Relaxed structures: Fm-3m KI(100) on Fm-3m Cs2PtCl6(100)

2 cells of KI(100) on 1 of Cs2PtCl6(100), with [010] along [011]; the film is strained by +2.4% and +2.4% in the plane and −0.3% along its normal. The learned potential PET-MAD placed the film on the substrate, for up to three pairs of terminations. DFT then relaxed up to 6 Å on each side of the interface, with the rest of the substrate held and the rest of the film rigid, and the same atoms of each slab alone.

The interface (24 Cl, 8 Cs, 12 I, 12 K and 4 Pt atoms), relaxed in r2SCAN+rVV10:
60
Lattice="7.1792 0 0 0 7.1792 0 0 0 53.76" pbc="T T F"
Cl 3.586 3.583 6.722
Cs 3.584 7.176 6.834
Cl 1.931 1.933 9.091
Cl 5.252 1.936 9.085
Pt 3.591 3.585 9.074
Cl 1.926 5.231 9.084
Cl 5.25 5.236 9.082
Cl 3.592 3.588 11.408
Cs 0.002 3.587 11.631
Cs 3.591 7.175 11.687
Cl 7.177 7.177 11.885
Pt 0 0 14.225
Cl 1.654 1.654 14.225
Cl 5.526 1.654 14.225
Cl 1.654 5.526 14.225
Cl 5.526 5.526 14.225
Cl 0 0 16.564
Cs 3.59 0 16.763
Cs 0 3.59 16.763
Cl 3.59 3.59 16.963
Cl 1.936 1.936 19.302
Cl 5.243 1.936 19.302
Pt 3.59 3.59 19.302
Cl 1.936 5.243 19.302
Cl 5.243 5.243 19.302
Cl 3.588 3.589 21.639
Cs 7.177 3.587 21.829
Cs 3.582 7.178 21.857
Cl 7.173 7.176 22.061
Cl 1.659 1.633 24.375
Cl 5.498 1.632 24.377
Cl 1.659 5.538 24.384
Cl 5.498 5.539 24.365
Pt 7.168 7.175 24.393
Cs 7.157 3.586 26.555
Cl 7.16 7.175 26.748
K 5.295 1.522 29.565
I 5.28 5.16 29.626
K 1.726 5.646 29.578
I 1.742 2.004 29.655
I 5.293 1.707 33.06
K 1.701 1.837 33.094
K 5.285 5.296 33.081
I 1.694 5.428 33.065
I 1.693 1.767 36.563
K 5.283 1.767 36.563
K 1.693 5.357 36.563
I 5.283 5.357 36.563
K 1.693 1.767 40.059
I 5.283 1.767 40.059
I 1.693 5.357 40.059
K 5.283 5.357 40.059
I 1.688 1.766 43.547
I 5.278 5.356 43.547
K 5.294 1.775 43.563
K 1.705 5.365 43.563
K 1.695 1.768 47.018
K 5.285 5.358 47.018
I 5.284 1.767 47.059
I 1.694 5.356 47.059

The strained slab of Fm-3m KI(100) alone (12 I and 12 K atoms), relaxed in r2SCAN+rVV10:
24
Lattice="7.1792 0 0 0 7.1792 0 0 0 30.72" pbc="T T F"
I 1.683 1.762 6.612
I 5.275 5.369 6.614
K 5.277 1.768 6.678
K 1.688 5.357 6.677
K 1.685 1.759 10.106
I 5.273 1.767 10.132
I 1.684 5.35 10.132
K 5.276 5.352 10.106
I 1.681 1.757 13.612
K 5.271 1.757 13.612
K 1.681 5.347 13.612
I 5.271 5.347 13.612
K 1.681 1.757 17.108
I 5.271 1.757 17.108
I 1.681 5.347 17.108
K 5.271 5.347 17.108
I 1.676 1.756 20.595
K 5.282 1.765 20.611
I 5.266 5.346 20.595
K 1.693 5.355 20.611
K 1.683 1.758 24.067
I 5.272 1.757 24.108
I 1.682 5.346 24.108
K 5.273 5.348 24.067
